Relaxed crystal structures

NbTe4Br (C2/c), relaxed in r2SCAN+D4:
{"group": "C2/c", "cell": {"a": 8.942, "b": 13.379, "c": 6.711, "beta": 111.4}, "sites": [["Nb", "4e", 0, 0.0006, 0.25], ["Te", "8f", 0.0614, 0.1695, 0.5309], ["Te", "8f", 0.2449, 0.0814, 0.1185], ["Br", "4e", 0, 0.4234, 0.25]]}

NbTe4I (C2/c), relaxed in r2SCAN+D4:
{"group": "C2/c", "cell": {"a": 9.226, "b": 13.766, "c": 6.739, "beta": 111.18}, "sites": [["Nb", "4e", 0, 0.0011, 0.25], ["Te", "8f", 0.0627, 0.1637, 0.5333], ["Te", "8f", 0.2367, 0.0804, 0.1162], ["I", "4e", 0, 0.4164, 0.25]]}

ZrTe4Se (Cmcm), relaxed in r2SCAN+D4:
{"group": "Cmcm", "cell": {"a": 3.936, "b": 14.695, "c": 13.686}, "sites": [["Zr", "4c", 0, 0.3198, 0.25], ["Se", "4c", 0, 0.687, 0.25], ["Te", "8f", 0, 0.9392, 0.1501], ["Te", "8f", 0, 0.2127, 0.4347]]}

ThGeTe4 (Cmc21), relaxed in r2SCAN+D4:
{"group": "Cmc2_1", "cell": {"a": 4.272, "b": 16.58, "c": 11.603}, "sites": [["Th", "4a", 0, 0.3465, 0.25], ["Ge", "4a", 0, 0.2247, 0.4643], ["Te", "4a", 0, 0.9051, 0.4382], ["Te", "4a", 0, 0.9879, 0.2302], ["Te", "4a", 0, 0.7135, 0.1782], ["Te", "4a", 0, 0.3802, 0.9794]]}

NbTe4I (C2/m), relaxed in r2SCAN+D4:
{"group": "C2/m", "cell": {"a": 6.753, "b": 17.04, "c": 8.095, "beta": 100.65}, "sites": [["Nb", "4g", 0, 0.2501, 0], ["Te", "8j", 0.3122, 0.2184, 0.2816], ["Te", "8j", 0.2803, 0.3698, 0.1368], ["I", "4i", 0.285, 0, 0.1575]]}

NbTe4I (C2/m), relaxed in r2SCAN+D4:
{"group": "C2/m", "cell": {"a": 17.262, "b": 6.712, "c": 8.111, "beta": 118.05}, "sites": [["Nb", "4g", 0, 0.2505, 0], ["Te", "4i", 0.0398, 0, 0.3142], ["Te", "4i", 0.1522, 0, 0.1518], ["Te", "4i", 0.6, 0, 0.3182], ["Te", "4i", 0.4146, 0, 0.1512], ["I", "4i", 0.7851, 0, 0.1672]]}

NbTe4I (P-1), relaxed in r2SCAN+D4:
{"group": "P-1", "cell": {"a": 6.728, "b": 8.842, "c": 7.859, "alpha": 98.4, "beta": 101.35, "gamma": 112.21}, "sites": [["Nb", "2i", 0.2493, -0.0005, -0.0015], ["Te", "2i", 0.1071, 0.0676, 0.3099], ["Te", "2i", 0.6533, 0.1794, 0.284], ["Te", "2i", 0.4578, 0.8264, 0.1978], ["Te", "2i", 0.1662, 0.2927, 0.088], ["I", "2i", 0.8403, 0.5667, 0.2688]]}

NbTe4I (P-1), relaxed in r2SCAN+D4:
{"group": "P-1", "cell": {"a": 6.733, "b": 8.979, "c": 8.224, "alpha": 63.69, "beta": 100.64, "gamma": 112.61}, "sites": [["Nb", "2i", 0.2491, -0.0012, 0.0028], ["Te", "2i", -0.0038, 0.8582, 0.3156], ["Te", "2i", 0.5655, -0.0041, 0.2858], ["Te", "2i", 0.3952, 0.7034, 0.2004], ["Te", "2i", 0.1367, 0.2259, 0.0994], ["I", "2i", 0.7552, 0.4092, 0.2479]]}

NbTe4I (P-1), relaxed in r2SCAN+D4:
{"group": "P-1", "cell": {"a": 6.737, "b": 9.255, "c": 7.953, "alpha": 60.02, "beta": 100.98, "gamma": 111.45}, "sites": [["Nb", "2i", 0.2496, -0.0011, 0.0022], ["Te", "2i", 0.9718, 0.8005, 0.329], ["Te", "2i", 0.5372, 0.9225, 0.3267], ["Te", "2i", 0.3842, 0.6949, 0.162], ["Te", "2i", 0.1201, 0.1721, 0.1554], ["I", "2i", 0.7519, 0.429, 0.1716]]}

VTe4I (P-1), relaxed in r2SCAN+D4:
{"group": "P-1", "cell": {"a": 6.502, "b": 9.114, "c": 7.848, "alpha": 110.02, "beta": 100.81, "gamma": 110.52}, "sites": [["V", "2i", 0.2496, 0.9989, 0.9978], ["Te", "2i", 0.1042, 0.0614, 0.3134], ["Te", "2i", 0.662, 0.1875, 0.3174], ["Te", "2i", 0.4459, 0.8252, 0.1453], ["Te", "2i", 0.1792, 0.2919, 0.1532], ["I", "2i", 0.8268, 0.5728, 0.1898]]}
